Relaxed structures from a DFT study of interstitial F at the 1/2⟨110⟩ 60° dislocation in Al (Fm-3m)

They can include metastable forms and reference structures, such as a clean host or a free molecule. Learned potentials proposed many of the starting structures, and made any amorphous part.

The defect in the dipole's cell (Al630F), relaxed in PBEsol with the first 420 atoms held:
631
Lattice="43.3893 0 -0.7098 1.2841 27.7781 0.7352 0 0 8.5178" pbc="T T T"
Al 20.826 1.059 -0.305
Al 42.283 10.453 -0.291
Al 39.009 12.646 -0.262
Al 22.583 3.271 -0.233
Al 24.313 5.518 -0.17
Al 40.767 8.048 -0.192
Al 37.442 10.248 -0.186
Al 37.671 3.33 -0.068
Al 29.294 5.449 -0.14
Al 34.268 5.519 -0.109
Al 39.254 5.678 -0.104
Al 26.018 7.792 -0.125
Al 30.944 7.769 -0.119
Al 21.109 7.94 -0.125
Al 35.867 7.873 -0.133
Al 27.684 10.086 -0.096
Al 22.811 10.21 -0.08
Al 41.154 1.187 -0.003
Al 42.734 3.523 -0.03
Al 2.209 8.272 0.344
Al 3.698 10.674 0.251
Al 0.896 5.864 0.652
Al 2.873 1.386 0.794
Al 4.491 3.717 0.83
Al 44.328 24.488 0.819
Al 42.745 22.14 0.854
Al 8.019 1.49 0.991
Al 42.991 15.171 1.014
Al 18.273 1.177 1.109
Al 13.153 1.408 1.09
Al 9.747 3.768 1.118
Al 6.125 5.994 1.135
Al 41.42 12.756 1.096
Al 20.053 3.373 1.179
Al 14.944 3.61 1.175
Al 21.814 5.596 1.242
Al 43.195 8.152 1.166
Al 39.868 10.345 1.187
Al 26.805 5.466 1.262
Al 31.78 5.468 1.298
Al 36.758 5.592 1.316
Al 16.768 5.804 1.251
Al 41.759 5.77 1.322
Al 11.492 6.012 1.274
Al 28.48 7.762 1.299
Al 33.406 7.808 1.298
Al 23.559 7.853 1.292
Al 18.676 8.045 1.302
Al 38.322 7.954 1.264
Al 13.914 8.303 1.338
Al 25.244 10.131 1.331
Al 35.008 10.167 1.269
Al 38.609 1.086 1.392
Al 40.196 3.424 1.367
Al 9.278 8.399 1.398
Al 20.391 10.314 1.353
Al 15.6 10.571 1.396
Al 22.07 12.585 1.393
Al 17.28 12.84 1.433
Al 10.841 10.766 1.463
Al 12.485 13.056 1.479
Al 18.94 15.113 1.468
Al 14.131 15.335 1.505
Al 9.285 15.421 1.545
Al 15.8 17.611 1.541
Al 2.543 26.828 1.519
Al 4.59 8.361 1.597
Al 6.091 10.733 1.584
Al 7.673 13.087 1.55
Al 4.438 15.35 1.617
Al 1.169 17.57 1.647
Al 6.042 17.709 1.586
Al 10.927 17.733 1.557
Al 2.744 19.945 1.594
Al 17.502 19.881 1.586
Al 12.593 20.028 1.586
Al 7.667 20.05 1.58
Al 19.306 22.127 1.638
Al 4.342 22.299 1.57
Al 14.298 22.302 1.631
Al 9.317 22.37 1.6
Al 5.97 24.639 1.578
Al 7.621 26.969 1.622
Al 2.851 12.971 1.67
Al 16.026 24.549 1.694
Al 10.992 24.67 1.651
Al 12.698 26.944 1.728
Al 1.298 10.569 1.763
Al 17.784 26.762 1.766
Al 1.9 3.621 2.147
Al 0.314 1.288 2.159
Al 3.465 5.945 2.217
Al 43.389 26.731 2.198
Al 5.437 1.463 2.298
Al 43.678 19.864 2.326
Al 7.12 3.751 2.441
Al 43.83 12.869 2.449
Al 42.132 17.473 2.403
Al 20.826 1.059 2.534
Al 15.714 1.298 2.523
Al 10.59 1.477 2.476
Al 42.283 10.453 2.548
Al 22.583 3.271 2.606
Al 17.508 3.488 2.596
Al 12.357 3.721 2.583
Al 40.767 8.048 2.648
Al 39.009 12.646 2.577
Al 29.294 5.449 2.7
Al 24.312 5.518 2.669
Al 34.268 5.519 2.73
Al 19.304 5.694 2.663
Al 39.254 5.678 2.736
Al 14.176 5.92 2.684
Al 8.78 6.023 2.666
Al 26.018 7.792 2.714
Al 30.943 7.769 2.72
Al 21.109 7.94 2.714
Al 35.867 7.873 2.706
Al 16.274 8.166 2.736
Al 27.684 10.086 2.743
Al 37.442 10.248 2.653
Al 41.154 1.187 2.837
Al 37.671 3.33 2.771
Al 42.734 3.523 2.809
Al 11.592 8.408 2.785
Al 22.811 10.21 2.76
Al 17.988 10.436 2.791
Al 13.221 10.698 2.846
Al 19.672 12.708 2.832
Al 6.946 8.365 2.88
Al 8.466 10.761 2.934
Al 14.886 12.964 2.875
Al 10.078 13.096 2.929
Al 21.332 14.981 2.868
Al 16.541 15.235 2.907
Al 11.711 15.399 2.942
Al 18.22 17.507 2.947
Al 5.264 13.044 3.023
Al 6.861 15.402 2.995
Al 3.602 17.651 3.031
Al 8.484 17.739 2.988
Al 13.367 17.689 2.969
Al 19.935 19.776 2.998
Al 5.204 20.01 3.003
Al 15.051 19.967 3.008
Al 10.131 20.057 3.002
Al 1.852 22.226 2.984
Al 6.83 22.35 3.002
Al 11.806 22.353 3.037
Al 3.457 24.572 2.968
Al 8.481 24.676 3.034
Al 5.082 26.911 2.983
Al 3.698 10.674 3.091
Al 2.017 15.271 3.087
Al 16.796 22.224 3.058
Al 18.557 24.448 3.121
Al 13.506 24.626 3.097
Al 10.161 26.978 3.105
Al 2.209 8.272 3.184
Al 20.337 26.644 3.191
Al 15.237 26.868 3.173
Al 0.896 5.864 3.491
Al 2.873 1.386 3.633
Al 4.491 3.717 3.669
Al 42.745 22.14 3.694
Al 44.328 24.488 3.658
Al 8.019 1.49 3.83
Al 18.273 1.177 3.948
Al 13.153 1.408 3.929
Al 41.42 12.756 3.935
Al 42.991 15.171 3.853
Al 20.053 3.373 4.018
Al 14.944 3.61 4.014
Al 9.747 3.768 3.958
Al 6.125 5.994 3.974
Al 43.195 8.152 4.005
Al 39.868 10.345 4.027
Al 26.805 5.466 4.102
Al 31.78 5.468 4.137
Al 21.814 5.596 4.082
Al 16.768 5.804 4.09
Al 11.492 6.012 4.114
Al 28.48 7.762 4.138
Al 33.406 7.808 4.137
Al 23.559 7.853 4.131
Al 18.676 8.045 4.142
Al 38.322 7.954 4.104
Al 35.008 10.167 4.108
Al 38.609 1.086 4.231
Al 40.196 3.424 4.206
Al 36.758 5.592 4.155
Al 41.759 5.77 4.161
Al 13.914 8.303 4.177
Al 9.278 8.399 4.238
Al 25.244 10.131 4.17
Al 20.391 10.314 4.192
Al 15.6 10.571 4.235
Al 22.07 12.585 4.233
Al 10.841 10.766 4.302
Al 17.28 12.84 4.272
Al 12.485 13.056 4.318
Al 18.94 15.113 4.308
Al 14.131 15.335 4.344
Al 4.59 8.361 4.436
Al 6.091 10.733 4.423
Al 7.673 13.087 4.389
Al 9.285 15.421 4.384
Al 15.8 17.611 4.38
Al 6.042 17.709 4.425
Al 10.927 17.733 4.397
Al 2.744 19.945 4.433
Al 17.502 19.881 4.426
Al 12.593 20.028 4.425
Al 7.667 20.05 4.419
Al 4.342 22.299 4.409
Al 9.317 22.37 4.44
Al 5.97 24.639 4.417
Al 2.543 26.828 4.358
Al 2.851 12.971 4.509
Al 4.438 15.35 4.456
Al 1.169 17.57 4.487
Al 19.306 22.127 4.477
Al 14.298 22.302 4.47
Al 16.026 24.549 4.533
Al 10.992 24.67 4.49
Al 7.621 26.969 4.461
Al 1.298 10.569 4.602
Al 17.784 26.762 4.605
Al 12.698 26.944 4.567
Al 0.314 1.288 4.998
Al 1.9 3.621 4.986
Al 43.389 26.731 5.037
Al 5.437 1.463 5.137
Al 3.465 5.945 5.056
Al 42.132 17.473 5.243
Al 43.678 19.864 5.165
Al 10.59 1.477 5.316
Al 7.12 3.751 5.281
Al 43.83 12.869 5.289
Al 20.826 1.059 5.374
Al 15.714 1.298 5.362
Al 22.583 3.271 5.445
Al 17.508 3.488 5.436
Al 12.357 3.721 5.422
Al 42.283 10.453 5.387
Al 39.009 12.646 5.417
Al 29.294 5.449 5.539
Al 24.312 5.518 5.508
Al 19.304 5.694 5.502
Al 14.176 5.92 5.523
Al 8.78 6.023 5.506
Al 35.867 7.873 5.545
Al 40.767 8.048 5.487
Al 37.442 10.248 5.493
Al 37.671 3.33 5.61
Al 42.734 3.523 5.648
Al 34.268 5.519 5.57
Al 39.254 5.678 5.575
Al 26.018 7.792 5.553
Al 30.944 7.769 5.56
Al 21.109 7.94 5.553
Al 16.274 8.166 5.576
Al 11.592 8.408 5.624
Al 27.684 10.086 5.582
Al 22.811 10.21 5.599
Al 17.988 10.436 5.63
Al 41.154 1.187 5.676
Al 6.946 8.365 5.72
Al 13.221 10.698 5.685
Al 19.672 12.708 5.671
Al 14.886 12.964 5.714
Al 21.332 14.981 5.707
Al 16.541 15.235 5.746
Al 8.466 10.761 5.773
Al 10.078 13.096 5.768
Al 6.861 15.402 5.835
Al 11.711 15.399 5.781
Al 18.22 17.507 5.787
Al 8.484 17.739 5.827
Al 13.367 17.689 5.809
Al 19.935 19.776 5.837
Al 5.204 20.01 5.842
Al 15.051 19.967 5.847
Al 10.131 20.057 5.841
Al 1.852 22.226 5.823
Al 6.83 22.35 5.841
Al 3.457 24.572 5.807
Al 5.082 26.911 5.823
Al 3.698 10.674 5.93
Al 5.264 13.044 5.863
Al 2.017 15.271 5.926
Al 3.602 17.651 5.871
Al 16.796 22.224 5.897
Al 11.806 22.353 5.877
Al 13.506 24.626 5.936
Al 8.481 24.676 5.873
Al 10.161 26.978 5.945
Al 2.209 8.272 6.023
Al 18.557 24.448 5.96
Al 20.337 26.644 6.031
Al 15.237 26.868 6.012
Al 0.896 5.864 6.33
Al 2.873 1.386 6.472
Al 4.491 3.717 6.508
Al 42.745 22.14 6.533
Al 44.328 24.488 6.497
Al 8.019 1.49 6.669
Al 42.991 15.171 6.692
Al 18.273 1.177 6.787
Al 13.153 1.408 6.769
Al 9.747 3.768 6.797
Al 6.125 5.994 6.814
Al 43.195 8.152 6.845
Al 41.42 12.756 6.775
Al 20.053 3.373 6.858
Al 14.944 3.61 6.853
Al 26.805 5.466 6.941
Al 21.814 5.596 6.921
Al 16.768 5.804 6.929
Al 38.322 7.954 6.943
Al 35.008 10.167 6.948
Al 39.868 10.345 6.866
Al 40.196 3.424 7.046
Al 31.78 5.468 6.976
Al 36.758 5.592 6.995
Al 41.759 5.77 7
Al 11.493 6.012 6.953
Al 28.48 7.762 6.977
Al 33.406 7.808 6.976
Al 23.559 7.853 6.971
Al 18.676 8.045 6.981
Al 13.914 8.303 7.016
Al 25.244 10.131 7.01
Al 20.391 10.314 7.032
Al 38.609 1.086 7.071
Al 9.278 8.399 7.077
Al 15.6 10.571 7.074
Al 10.841 10.766 7.142
Al 22.07 12.585 7.072
Al 17.28 12.84 7.112
Al 18.94 15.113 7.147
Al 7.673 13.087 7.228
Al 12.485 13.056 7.157
Al 14.131 15.335 7.183
Al 9.285 15.421 7.223
Al 15.8 17.611 7.219
Al 10.927 17.733 7.236
Al 4.342 22.299 7.248
Al 2.543 26.828 7.197
Al 4.59 8.361 7.275
Al 6.091 10.733 7.262
Al 2.851 12.971 7.348
Al 4.438 15.35 7.295
Al 1.169 17.57 7.326
Al 6.042 17.709 7.265
Al 2.744 19.945 7.273
Al 17.502 19.881 7.265
Al 12.593 20.028 7.264
Al 7.667 20.05 7.258
Al 19.306 22.127 7.316
Al 14.298 22.302 7.31
Al 9.317 22.37 7.279
Al 5.97 24.639 7.256
Al 10.992 24.67 7.33
Al 7.621 26.969 7.301
Al 1.298 10.569 7.442
Al 16.026 24.549 7.372
Al 17.784 26.762 7.445
Al 12.698 26.944 7.406
Al 0.314 1.288 7.838
Al 1.9 3.621 7.826
Al 3.465 5.945 7.895
Al 43.389 26.731 7.876
Al 5.437 1.463 7.977
Al 43.678 19.864 8.005
Al 7.12 3.751 8.12
Al 43.83 12.869 8.128
Al 42.132 17.473 8.082
Al 15.714 1.298 8.202
Al 10.59 1.477 8.155
Al 17.508 3.488 8.275
Al 12.357 3.721 8.262
Al 19.304 5.694 8.341
Al 8.78 6.023 8.345
Al 14.176 5.92 8.362
Al 16.274 8.166 8.415
Al 11.592 8.408 8.464
Al 17.988 10.436 8.47
Al 13.221 10.698 8.524
Al 19.672 12.708 8.511
Al 21.332 14.981 8.546
Al 6.946 8.365 8.559
Al 8.466 10.761 8.613
Al 14.886 12.964 8.553
Al 10.078 13.096 8.607
Al 16.541 15.235 8.586
Al 11.711 15.399 8.621
Al 18.22 17.507 8.626
Al 13.367 17.689 8.648
Al 3.457 24.572 8.647
Al 5.264 13.044 8.702
Al 6.861 15.402 8.674
Al 3.602 17.651 8.71
Al 8.484 17.739 8.667
Al 19.935 19.776 8.677
Al 5.204 20.01 8.681
Al 15.051 19.967 8.687
Al 10.131 20.057 8.68
Al 1.852 22.226 8.663
Al 16.796 22.224 8.737
Al 6.83 22.35 8.681
Al 11.806 22.353 8.716
Al 8.481 24.676 8.713
Al 5.082 26.911 8.662
Al 2.017 15.271 8.766
Al 18.557 24.448 8.8
Al 13.506 24.626 8.776
Al 10.161 26.978 8.784
Al 20.337 26.644 8.87
Al 15.237 26.868 8.852
Al 25.923 0.864 -0.254
Al 27.626 3.134 -0.165
Al 34.18 12.461 -0.172
Al 30.982 0.83 -0.091
Al 32.629 3.18 -0.089
Al 32.572 10.101 -0.132
Al 29.325 12.377 -0.101
Al 36.078 1.008 -0.03
Al 24.475 12.481 -0.049
Al 26.793 21.79 0.189
Al 28.819 23.969 0.293
Al 23.635 24.231 0.274
Al 25.452 26.417 0.37
Al 30.6 26.248 0.619
Al 35.778 26.468 0.748
Al 34.242 24.155 0.792
Al 39.312 24.309 0.82
Al 40.864 26.638 0.765
Al 41.23 19.764 0.94
Al 32.815 21.817 0.933
Al 37.801 21.964 0.904
Al 39.711 17.368 1.032
Al 23.375 0.959 1.129
Al 38.17 14.958 1.124
Al 36.377 19.581 1.052
Al 25.112 3.19 1.212
Al 36.597 12.552 1.203
Al 33.359 14.751 1.242
Al 34.908 17.169 1.158
Al 28.462 0.799 1.26
Al 30.125 3.134 1.297
Al 35.148 3.251 1.346
Al 30.128 10.069 1.306
Al 26.894 12.409 1.348
Al 31.757 12.393 1.286
Al 28.526 14.688 1.341
Al 30.137 16.982 1.323
Al 31.647 19.375 1.276
Al 33.524 0.915 1.375
Al 23.72 14.856 1.416
Al 25.378 17.119 1.425
Al 20.621 17.383 1.505
Al 27.02 19.388 1.461
Al 22.334 19.653 1.547
Al 29.947 21.747 1.485
Al 24.319 21.909 1.616
Al 26.216 24.099 1.714
Al 21.091 24.342 1.701
Al 28.014 26.319 1.829
Al 22.889 26.536 1.773
Al 33.189 26.349 2.128
Al 31.587 23.976 2.186
Al 36.779 24.225 2.239
Al 41.82 24.397 2.234
Al 38.323 26.548 2.178
Al 35.29 21.886 2.324
Al 40.278 22.044 2.297
Al 38.796 19.667 2.407
Al 40.579 15.062 2.488
Al 37.307 17.265 2.509
Al 25.923 0.865 2.587
Al 35.764 14.86 2.601
Al 33.989 19.478 2.577
Al 30.985 0.835 2.748
Al 27.626 3.134 2.675
Al 32.631 3.179 2.748
Al 32.572 10.099 2.708
Al 29.326 12.378 2.739
Al 34.182 12.458 2.667
Al 30.947 14.69 2.714
Al 32.527 17.056 2.652
Al 36.072 1.005 2.809
Al 24.474 12.48 2.79
Al 26.118 14.753 2.8
Al 27.755 17.021 2.794
Al 29.317 19.387 2.792
Al 23.006 17.251 2.89
Al 24.692 19.521 2.929
Al 27.083 21.792 2.985
Al 21.793 22.02 3.042
Al 28.848 24.012 3.115
Al 23.639 24.232 3.111
Al 25.446 26.426 3.209
Al 30.617 26.252 3.459
Al 34.21 24.129 3.632
Al 35.769 26.46 3.588
Al 40.864 26.639 3.603
Al 32.704 21.792 3.729
Al 37.804 21.962 3.731
Al 39.314 24.309 3.654
Al 41.231 19.764 3.78
Al 39.713 17.369 3.872
Al 36.382 19.576 3.889
Al 23.377 0.958 3.97
Al 36.598 12.552 4.043
Al 38.17 14.957 3.964
Al 34.906 17.166 3.998
Al 28.463 0.8 4.1
Al 30.126 3.135 4.137
Al 25.111 3.19 4.052
Al 30.128 10.07 4.145
Al 31.757 12.394 4.123
Al 33.359 14.751 4.072
Al 30.131 16.985 4.14
Al 31.628 19.34 4.108
Al 33.524 0.914 4.212
Al 35.147 3.251 4.186
Al 26.896 12.409 4.186
Al 28.527 14.688 4.18
Al 23.72 14.856 4.255
Al 25.379 17.119 4.27
Al 20.621 17.384 4.344
Al 27.013 19.388 4.289
Al 29.775 21.748 4.342
Al 22.335 19.655 4.39
Al 24.321 21.907 4.418
Al 26.22 24.112 4.53
Al 21.09 24.342 4.539
Al 22.888 26.538 4.612
Al 28.024 26.316 4.67
Al 31.583 23.962 5.022
Al 33.183 26.341 4.966
Al 38.33 26.552 5.016
Al 35.339 21.893 5.129
Al 40.276 22.046 5.135
Al 36.802 24.237 5.07
Al 41.819 24.397 5.074
Al 38.798 19.671 5.245
Al 40.577 15.064 5.328
Al 37.301 17.27 5.349
Al 25.924 0.862 5.427
Al 35.762 14.857 5.44
Al 33.979 19.491 5.414
Al 27.626 3.133 5.515
Al 32.572 10.101 5.546
Al 34.18 12.46 5.504
Al 30.942 14.682 5.549
Al 32.528 17.016 5.484
Al 30.986 0.83 5.587
Al 36.084 1.016 5.648
Al 32.63 3.178 5.59
Al 29.325 12.376 5.577
Al 24.474 12.481 5.629
Al 26.115 14.75 5.64
Al 27.752 17.014 5.637
Al 29.315 19.301 5.605
Al 23.007 17.254 5.731
Al 24.703 19.53 5.773
Al 26.791 21.781 5.799
Al 21.802 22.021 5.878
Al 23.634 24.232 5.946
Al 28.855 23.997 5.957
Al 25.451 26.422 6.048
Al 30.616 26.251 6.293
Al 35.804 26.492 6.426
Al 40.862 26.638 6.443
Al 32.982 21.907 6.54
Al 34.307 24.208 6.468
Al 39.311 24.309 6.494
Al 41.231 19.765 6.618
Al 37.804 21.964 6.575
Al 39.711 17.37 6.71
Al 36.382 19.578 6.724
Al 23.377 0.955 6.809
Al 38.167 14.958 6.804
Al 34.905 17.163 6.837
Al 28.463 0.798 6.938
Al 25.11 3.19 6.889
Al 36.598 12.551 6.882
Al 33.357 14.746 6.916
Al 31.646 19.236 6.949
F 31.324 21.148 6.892
Al 30.126 3.132 6.976
Al 35.146 3.254 7.026
Al 30.128 10.07 6.983
Al 26.894 12.407 7.026
Al 31.756 12.395 6.962
Al 28.523 14.682 7.02
Al 30.129 16.956 6.99
Al 33.527 0.921 7.054
Al 23.721 14.857 7.094
Al 25.383 17.128 7.107
Al 27.04 19.406 7.141
Al 20.621 17.384 7.183
Al 22.34 19.657 7.228
Al 29.172 21.652 7.235
Al 24.306 21.916 7.279
Al 26.209 24.114 7.376
Al 21.092 24.341 7.38
Al 28.029 26.306 7.511
Al 22.888 26.536 7.451
Al 33.191 26.355 7.806
Al 31.612 24.008 7.873
Al 36.801 24.232 7.92
Al 41.819 24.397 7.913
Al 38.33 26.551 7.858
Al 35.335 21.888 8.008
Al 40.274 22.046 7.977
Al 38.794 19.672 8.085
Al 40.578 15.065 8.166
Al 37.302 17.269 8.187
Al 33.985 19.485 8.237
Al 35.762 14.859 8.28
Al 32.528 17.016 8.344
Al 30.943 14.68 8.394
Al 26.116 14.749 8.48
Al 27.755 17.013 8.47
Al 29.334 19.284 8.515
Al 23.006 17.253 8.568
Al 24.702 19.527 8.609
Al 21.803 22.021 8.724
